Relaxed structures from a DFT study of interstitial Ni at the As core of the 90° Shockley partial in GaAs (F-43m)

They can include metastable forms and reference structures, such as a clean host or a free molecule. Learned potentials proposed many of the starting structures, and made any amorphous part.

The defect in the dipole's cell (As288Ga288Ni, charge -2), relaxed in r2SCAN:
577
Lattice="19.6274 -19.6999 0.0151 21.968 19.6999 -0.0305 0 0 16.0337" pbc="T T T"
As 20.425 -16.833 0.048
Ga 22.714 -15.998 0.034
As 15.669 -13.544 0.027
As 22.613 -13.541 0.02
Ga 17.989 -12.723 0.026
Ga 24.895 -12.677 0.004
As 10.975 -10.259 0.019
As 17.965 -10.26 0.016
Ga 13.311 -9.434 0.007
Ga 20.285 -9.44 0.01
As 20.328 -6.98 0.006
Ga 15.702 -6.151 0.005
Ga 8.6 -6.119 0.021
As 8.512 -3.662 0.028
As 15.83 -3.693 -0.003
Ga 3.83 -2.867 0.037
Ga 18.19 -2.877 -0.001
As 38.227 -0.45 0.027
As 18.523 -0.431 -0.003
As 35.43 2.831 0.004
Ga 37.747 3.696 0.014
Ga 16.627 3.752 -0.009
As 16.7 6.186 -0.013
As 23.569 6.158 -0.016
Ga 32.927 6.949 -0.013
Ga 18.997 6.981 -0.016
As 19.027 9.422 -0.019
As 25.942 9.439 -0.012
Ga 14.436 10.192 -0.016
Ga 21.322 10.256 -0.011
Ga 28.267 10.266 -0.009
As 14.421 12.62 -0.007
As 21.297 12.707 -0.007
As 28.25 12.729 -0.008
Ga 23.595 13.539 -0.004
As 23.5 15.991 0.004
Ga 18.872 16.786 -0.009
Ga 31.854 -3.075 0.066
As 3.485 -0.416 0.121
Ga 1.15 0.413 0.091
Ga 7.918 0.401 0.07
Ga 13.875 0.619 0.272
As 32.366 -0.683 0.384
Ga 11.638 0.613 1.311
As 34.56 -0.686 1.532
Ga 12.179 -6.061 1.949
As 12.243 -3.577 1.858
Ga 35.112 -3.074 1.927
As 28.765 -0.44 1.94
Ga 24.332 0.421 1.935
As 10.959 2.934 1.898
Ga 8.697 7.025 1.944
As 16.955 -16.855 2.047
As 19.149 -13.553 2.033
As 26.041 -13.498 1.993
Ga 14.448 -12.786 2.036
Ga 21.458 -12.723 2.024
As 14.457 -10.293 2.021
As 21.434 -10.267 2.013
As 28.301 -10.244 1.982
Ga 16.789 -9.455 2.023
Ga 30.606 -9.481 1.993
Ga 9.813 -9.398 2.028
Ga 23.738 -9.428 2.007
As 30.598 -7.052 1.997
As 16.838 -6.982 2.023
As 23.778 -6.975 2.001
As 9.83 -6.904 2.021
Ga 32.911 -6.352 2.036
Ga 19.175 -6.163 2.012
Ga 26.086 -6.153 1.991
As 5.042 -3.673 2.044
As 19.309 -3.702 2.013
As 26.194 -3.699 1.989
Ga 21.65 -2.864 1.995
Ga 28.508 -2.898 1.99
Ga 14.683 -2.818 1.98
As 21.969 -0.416 1.98
Ga 17.487 0.405 2.023
As 31.632 2.802 2.031
As 4.239 2.872 2.021
As 17.702 2.864 1.993
As 24.609 2.872 1.965
Ga 34.08 3.55 1.979
Ga 20.005 3.692 1.993
Ga 26.974 3.677 1.955
Ga 6.489 3.76 1.972
Ga 13.201 3.823 1.965
As 20.119 6.147 1.99
As 27.068 6.147 1.973
As 34.072 6.058 1.992
As 13.262 6.242 1.99
Ga 15.569 6.984 1.993
Ga 22.428 6.98 1.99
Ga 29.413 6.963 1.989
As 15.581 9.415 1.996
As 22.472 9.436 1.994
As 29.451 9.445 1.991
Ga 17.877 10.22 1.984
Ga 24.786 10.267 1.994
As 17.853 12.657 1.971
As 24.77 12.726 2.001
Ga 20.13 13.513 1.993
Ga 27.086 13.567 2.005
As 20.031 15.964 1.997
Ga 22.305 16.808 2.003
As 21.965 19.26 2.037
Ga 19.263 -16.008 2.054
As 32.884 -3.945 2.067
Ga 7.358 -2.793 2.077
As 15.2 -0.406 2.057
Ga 4.678 0.426 2.098
Ga 31.043 0.395 2.114
Ga 39.249 0.395 2.066
As 7.056 -0.337 2.22
As 11.751 -0.365 3.636
Ga 34.192 0.205 3.798
Ga 11.194 -2.755 3.918
Ga 9.852 3.81 3.928
As 9.841 6.241 3.938
Ga 22.726 -15.994 4.04
As 15.612 -13.656 4.04
As 22.618 -13.54 4.025
Ga 17.943 -12.78 4.034
Ga 24.909 -12.702 4.011
As 10.97 -10.278 4.028
As 17.944 -10.306 4.022
As 24.88 -10.25 4.007
Ga 20.268 -9.466 4.016
Ga 13.293 -9.413 4.014
Ga 27.178 -9.425 3.992
As 20.321 -7.002 4.009
As 27.202 -6.98 3.996
As 13.321 -6.918 3.989
Ga 22.638 -6.158 4.002
Ga 29.508 -6.191 4.002
Ga 15.675 -6.125 4.024
Ga 8.677 -6.009 4.032
As 36.277 -3.806 3.955
As 15.774 -3.656 4.03
As 22.769 -3.702 3.996
As 29.571 -3.743 4.006
As 8.709 -3.5 4.041
Ga 3.798 -2.88 4.035
Ga 18.156 -2.861 4.012
Ga 25.089 -2.863 3.991
As 3.462 -0.424 4.039
As 25.368 -0.412 3.972
Ga 1.138 0.409 4.04
Ga 14.048 0.393 4.045
Ga 20.847 0.411 4.008
Ga 27.688 0.435 3.962
As 35.208 2.739 4.027
As 14.274 2.869 3.951
As 21.136 2.862 3.99
As 28.085 2.871 3.988
As 7.571 3.001 3.999
Ga 37.674 3.537 4.026
Ga 16.57 3.681 3.992
Ga 23.468 3.697 3.981
Ga 30.475 3.663 4.041
As 16.674 6.135 3.997
As 30.552 6.133 4.012
As 23.585 6.159 3.987
Ga 32.909 6.923 4.008
Ga 12.132 7.027 3.992
Ga 18.975 6.956 3.995
Ga 25.915 6.985 3.984
As 19.011 9.407 3.994
As 12.129 9.453 3.99
As 25.966 9.455 3.992
Ga 14.443 10.197 4.01
Ga 21.309 10.243 3.997
Ga 28.296 10.3 3.998
As 14.434 12.618 4.026
As 21.28 12.696 4.002
As 28.31 12.783 4
Ga 16.708 13.458 3.968
Ga 23.579 13.525 4.002
As 23.475 15.977 4.007
Ga 18.899 16.771 4.022
As 20.436 -16.834 4.051
Ga 31.877 -2.98 4.062
As 38.21 -0.496 4.109
As 18.502 -0.415 4.066
As 31.943 -0.512 4.15
Ga 8.085 0.615 4.301
Ni 36.33 0.711 4.444
Ga 10.318 0.606 5.335
As 35.249 -0.615 5.942
As 10.938 2.932 5.908
Ga 19.254 -16.013 6.05
As 19.147 -13.557 6.037
As 26.043 -13.493 6.027
Ga 14.435 -12.792 6.034
Ga 21.456 -12.726 6.027
As 14.452 -10.3 6.011
As 21.43 -10.269 6.02
As 28.316 -10.237 5.99
Ga 16.784 -9.467 6.02
Ga 9.81 -9.405 6.032
Ga 23.734 -9.428 6.006
Ga 30.618 -9.444 6.003
As 16.839 -6.998 6.011
As 23.771 -6.975 6.006
As 30.629 -7.012 6.004
As 9.828 -6.911 6.033
Ga 19.174 -6.174 6.01
Ga 32.932 -6.234 6.032
Ga 12.174 -6.065 6.011
Ga 26.079 -6.149 5.999
As 5.014 -3.703 6.027
As 19.306 -3.716 6.002
As 26.181 -3.698 5.998
As 12.23 -3.575 6.008
Ga 35.242 -3.03 6.016
Ga 21.642 -2.877 5.997
Ga 28.489 -2.876 6.007
Ga 7.317 -2.814 6.023
As 21.951 -0.428 6
As 28.731 -0.427 5.979
Ga 24.263 0.431 5.978
As 4.233 2.878 6.031
As 17.682 2.857 6.002
As 24.586 2.878 5.995
Ga 13.227 3.721 5.965
Ga 20 3.677 5.993
Ga 26.939 3.706 6
Ga 6.495 3.765 6.027
As 20.116 6.136 5.996
As 34.059 6.058 6.025
As 13.252 6.17 5.98
As 27.054 6.166 6.001
Ga 8.707 7.022 5.957
Ga 15.552 6.964 6.002
Ga 22.428 6.968 5.994
Ga 29.4 6.976 6.022
As 15.575 9.404 6.015
As 22.469 9.425 5.998
As 29.445 9.452 6.011
Ga 17.869 10.229 5.996
Ga 24.783 10.252 5.999
As 17.841 12.673 5.995
As 24.759 12.709 6.002
Ga 20.129 13.508 6.014
Ga 27.072 13.544 5.999
As 20.038 15.955 6.031
Ga 22.314 16.807 6.019
As 22.069 19.268 6.049
As 16.955 -16.882 6.068
As 32.947 -3.807 6.072
Ga 14.638 -2.789 6.056
As 6.766 -0.402 6.101
Ga 4.489 0.415 6.073
Ga 17.311 0.412 6.066
Ga 39.356 0.365 6.075
As 31.604 2.785 6.054
Ga 34.039 3.553 6.066
As 14.919 -0.337 6.196
Ga 31.063 0.345 6.245
As 10.205 -0.389 7.639
Ga 10.821 -2.779 7.917
Ga 9.867 3.782 7.926
Ga 22.717 -15.997 8.045
As 15.65 -13.573 8.04
As 22.617 -13.54 8.031
Ga 17.971 -12.737 8.039
Ga 24.898 -12.674 8.017
As 10.965 -10.272 8.042
As 17.954 -10.273 8.03
As 24.874 -10.233 8.011
Ga 13.3 -9.444 8.018
Ga 20.274 -9.448 8.023
Ga 27.177 -9.426 7.993
As 13.349 -6.965 7.993
As 20.315 -6.99 8.02
As 27.2 -6.985 7.997
Ga 15.696 -6.157 8.017
Ga 22.633 -6.158 8.011
Ga 29.503 -6.193 8.002
Ga 8.599 -6.119 8.038
As 29.571 -3.759 7.992
As 8.511 -3.662 8.043
As 15.825 -3.698 8.011
As 22.749 -3.703 8.009
Ga 3.832 -2.871 8.049
Ga 18.184 -2.882 8.012
Ga 25.066 -2.864 7.995
As 18.516 -0.436 8.011
As 25.317 -0.411 7.997
Ga 20.835 0.411 7.995
Ga 27.633 0.424 7.957
As 35.382 2.774 8.013
As 7.627 2.884 8.006
As 21.121 2.86 8.004
As 28.075 2.86 8.007
As 14.35 3.001 8.002
Ga 16.633 3.748 8.007
Ga 23.451 3.699 8.005
Ga 37.701 3.66 8.022
As 30.551 6.122 8.037
As 9.837 6.217 7.956
As 16.705 6.182 8.006
As 23.57 6.156 8.005
Ga 32.903 6.931 8.03
Ga 12.134 6.998 7.978
Ga 18.999 6.986 8
Ga 25.899 6.978 8.012
As 12.132 9.43 7.98
As 19.025 9.43 8.001
As 25.941 9.438 8.011
Ga 14.429 10.229 8.012
Ga 21.324 10.252 8.006
Ga 28.268 10.261 8.021
As 14.413 12.665 8.035
As 21.297 12.701 8.014
As 28.249 12.725 8.013
Ga 16.708 13.458 8.02
Ga 23.596 13.533 8.011
As 23.503 15.985 8.018
Ga 18.881 16.794 8.037
As 20.432 -16.836 8.056
As 36.276 -3.82 8.064
Ga 31.842 -2.898 8.064
As 32.306 -0.536 8.107
As 38.247 -0.451 8.074
As 3.508 -0.417 8.128
Ga 35.876 0.33 8.123
Ga 1.183 0.412 8.098
Ga 7.918 0.401 8.082
Ga 30.477 3.642 8.062
Ga 13.88 0.618 8.286
Ga 11.639 0.614 9.324
As 12.242 -3.577 9.873
As 28.732 -0.457 9.919
As 10.961 2.936 9.913
As 19.158 -13.545 10.04
As 26.044 -13.497 10.006
Ga 14.448 -12.772 10.045
Ga 21.463 -12.722 10.032
As 14.457 -10.283 10.031
As 21.433 -10.266 10.025
As 28.311 -10.241 9.992
Ga 30.623 -9.478 9.997
Ga 9.81 -9.396 10.048
Ga 16.789 -9.449 10.036
Ga 23.735 -9.432 10.019
As 30.625 -7.053 9.991
As 16.834 -6.979 10.037
As 23.768 -6.981 10.013
As 9.828 -6.903 10.037
Ga 19.17 -6.164 10.027
Ga 26.075 -6.165 9.999
Ga 12.178 -6.062 9.963
As 19.295 -3.704 10.031
As 26.168 -3.714 9.992
Ga 21.631 -2.868 10.015
Ga 28.474 -2.908 9.977
Ga 35.153 -2.874 10.036
Ga 14.682 -2.819 9.996
As 34.7 -0.495 10.046
As 21.9 -0.416 10.026
Ga 17.486 0.401 10.043
Ga 24.228 0.432 10.003
As 31.681 2.739 10.047
As 4.238 2.873 10.034
As 17.701 2.859 10.011
As 24.588 2.875 10.014
Ga 34.136 3.516 10.028
Ga 20.003 3.689 10.012
Ga 26.956 3.69 10.024
Ga 6.489 3.761 9.985
Ga 13.203 3.825 9.979
As 34.085 6.039 10.017
As 20.119 6.144 10.006
As 13.262 6.245 10.004
As 27.058 6.155 10.02
Ga 8.701 7.028 9.957
Ga 15.568 6.989 10.007
Ga 22.427 6.979 10.011
Ga 29.411 6.953 10.05
As 15.581 9.423 10.009
As 22.473 9.435 10.013
As 29.451 9.439 10.028
Ga 17.879 10.226 10.013
Ga 24.785 10.27 10.015
As 17.857 12.662 10.019
As 24.771 12.729 10.019
Ga 20.135 13.514 10.017
Ga 27.086 13.57 10.022
As 20.046 15.961 10.028
Ga 22.316 16.807 10.021
As 22.026 19.264 10.04
As 16.964 -16.843 10.052
Ga 19.264 -16.001 10.052
Ga 32.9 -6.205 10.056
As 32.889 -3.773 10.092
As 5.042 -3.67 10.06
Ga 7.359 -2.792 10.092
As 15.198 -0.407 10.075
Ga 31.096 0.298 10.065
Ga 4.683 0.428 10.114
Ga 39.342 0.404 10.057
As 7.06 -0.336 10.235
As 11.747 -0.363 11.652
Ga 11.194 -2.754 11.934
Ga 27.667 0.384 11.914
Ga 35.967 0.363 11.882
Ga 9.852 3.81 11.943
As 15.677 -13.549 12.045
As 22.612 -13.546 12.038
Ga 17.993 -12.724 12.043
Ga 24.902 -12.718 12.025
As 10.974 -10.274 12.042
As 17.969 -10.265 12.036
As 24.864 -10.272 12.02
Ga 27.16 -9.466 12.003
Ga 13.298 -9.403 12.026
Ga 20.286 -9.444 12.03
As 20.327 -6.988 12.025
As 27.164 -7.035 12.003
As 13.321 -6.911 12.004
Ga 29.474 -6.311 11.991
Ga 22.641 -6.155 12.016
Ga 15.677 -6.121 12.041
Ga 8.678 -6.004 12.049
As 29.48 -3.902 11.963
As 36.271 -3.771 12.016
As 15.772 -3.653 12.049
As 22.76 -3.701 12.011
Ga 18.153 -2.86 12.035
Ga 25.076 -2.871 11.994
As 25.344 -0.421 11.99
As 28.13 2.822 12.015
As 35.442 2.811 12.018
As 14.271 2.869 11.968
As 21.125 2.864 12.018
As 7.569 3.003 12.016
Ga 16.567 3.678 12.008
Ga 23.452 3.706 12.013
Ga 37.742 3.69 12.018
As 16.673 6.131 12.008
As 9.841 6.242 11.954
As 23.578 6.166 12.014
Ga 18.975 6.948 12.01
Ga 32.929 6.927 12.015
Ga 12.133 7.03 12.007
Ga 25.905 6.999 12.015
As 19.017 9.396 12.01
As 12.13 9.456 12.005
As 25.963 9.466 12.017
Ga 14.438 10.22 12.011
Ga 21.311 10.243 12.016
Ga 28.295 10.31 12.021
As 14.427 12.649 12.016
As 21.288 12.695 12.02
As 28.31 12.791 12.02
Ga 16.705 13.491 12.013
Ga 23.584 13.53 12.021
As 23.483 15.982 12.028
Ga 18.893 16.805 12.027
As 20.43 -16.83 12.06
Ga 22.721 -15.998 12.054
As 8.708 -3.496 12.059
Ga 31.711 -3.03 12.111
Ga 3.804 -2.875 12.054
As 3.472 -0.42 12.062
As 18.484 -0.415 12.099
As 38.288 -0.438 12.068
Ga 1.154 0.417 12.062
Ga 14.044 0.393 12.063
Ga 20.821 0.414 12.055
Ga 30.571 3.565 12.063
As 30.586 6.072 12.052
Ga 8.079 0.616 12.321
As 31.216 -0.624 12.511
Ga 10.314 0.605 13.356
As 28.95 -0.601 13.739
Ga 28.459 -2.995 13.946
As 34.901 -0.459 13.881
As 10.935 2.932 13.925
As 26.037 -13.499 14.045
Ga 14.498 -12.717 14.044
Ga 21.463 -12.724 14.046
As 21.431 -10.267 14.037
As 28.307 -10.25 14.008
As 14.48 -10.246 14.03
Ga 30.611 -9.466 14.026
Ga 9.813 -9.4 14.043
Ga 16.811 -9.434 14.039
Ga 23.733 -9.437 14.023
As 16.854 -6.973 14.03
As 23.763 -6.987 14.021
As 30.611 -7.039 14.021
As 9.829 -6.907 14.049
Ga 32.917 -6.282 14.037
Ga 19.188 -6.159 14.03
Ga 26.071 -6.185 14.009
Ga 12.176 -6.063 14.03
As 5.014 -3.696 14.048
As 19.317 -3.704 14.024
As 26.151 -3.737 14
As 12.229 -3.574 14.027
Ga 21.655 -2.869 14.021
Ga 35.115 -2.929 13.989
Ga 7.318 -2.81 14.044
As 21.97 -0.422 14.029
Ga 24.291 0.431 14.004
As 17.674 2.858 14.022
As 24.6 2.879 14.01
Ga 13.224 3.722 13.983
Ga 19.99 3.678 14.016
Ga 26.961 3.695 13.985
Ga 34.243 3.672 14.018
Ga 6.49 3.76 14.045
As 20.112 6.135 14.015
As 34.145 6.141 14.022
As 13.248 6.172 13.998
As 27.063 6.16 14.011
Ga 8.702 7.012 13.976
Ga 15.549 6.961 14.009
Ga 22.42 6.974 14.014
Ga 29.411 6.968 14.02
As 15.574 9.399 14.011
As 22.468 9.43 14.018
As 29.451 9.448 14.021
Ga 17.873 10.212 14.008
Ga 24.779 10.262 14.018
As 17.856 12.653 13.999
As 24.76 12.717 14.022
Ga 20.134 13.516 14.023
Ga 27.072 13.552 14.018
As 20.045 15.969 14.03
Ga 22.319 16.817 14.036
As 16.962 -16.834 14.07
Ga 19.266 -16.002 14.068
As 19.157 -13.545 14.054
As 32.894 -3.858 14.058
Ga 14.637 -2.789 14.077
As 6.762 -0.4 14.128
Ga 4.482 0.416 14.101
Ga 17.299 0.413 14.094
Ga 39.352 0.418 14.071
As 31.91 2.799 14.075
As 4.226 2.878 14.05
As 22.055 19.279 14.063
As 14.91 -0.336 14.218
Ga 32.618 0.4 14.203
As 10.204 -0.39 15.66
Ga 10.821 -2.779 15.936
As 25.494 -0.416 15.941
Ga 27.891 0.419 15.885
Ga 35.936 0.409 15.878
Ga 9.865 3.78 15.946
As 24.872 -10.235 16.031
Ga 27.176 -9.431 16.012
As 13.355 -6.956 16.014
As 27.197 -6.988 16.017
Ga 22.648 -6.151 16.031
Ga 29.503 -6.203 16.023
As 29.54 -3.756 16.002
As 36.263 -3.817 15.969
As 22.778 -3.693 16.026
Ga 25.106 -2.86 16.01
Ga 20.847 0.412 16.016
As 7.624 2.883 16.025
As 21.123 2.862 16.019
As 28.164 2.864 15.961
As 14.346 3.001 16.02
Ga 30.572 3.63 16.011
Ga 23.452 3.701 16.008
As 30.584 6.115 16.013
As 9.833 6.214 15.976
Ga 12.13 6.996 16.001
Ga 25.898 6.979 16.013
As 12.126 9.427 16.008
Ga 16.706 13.445 15.993
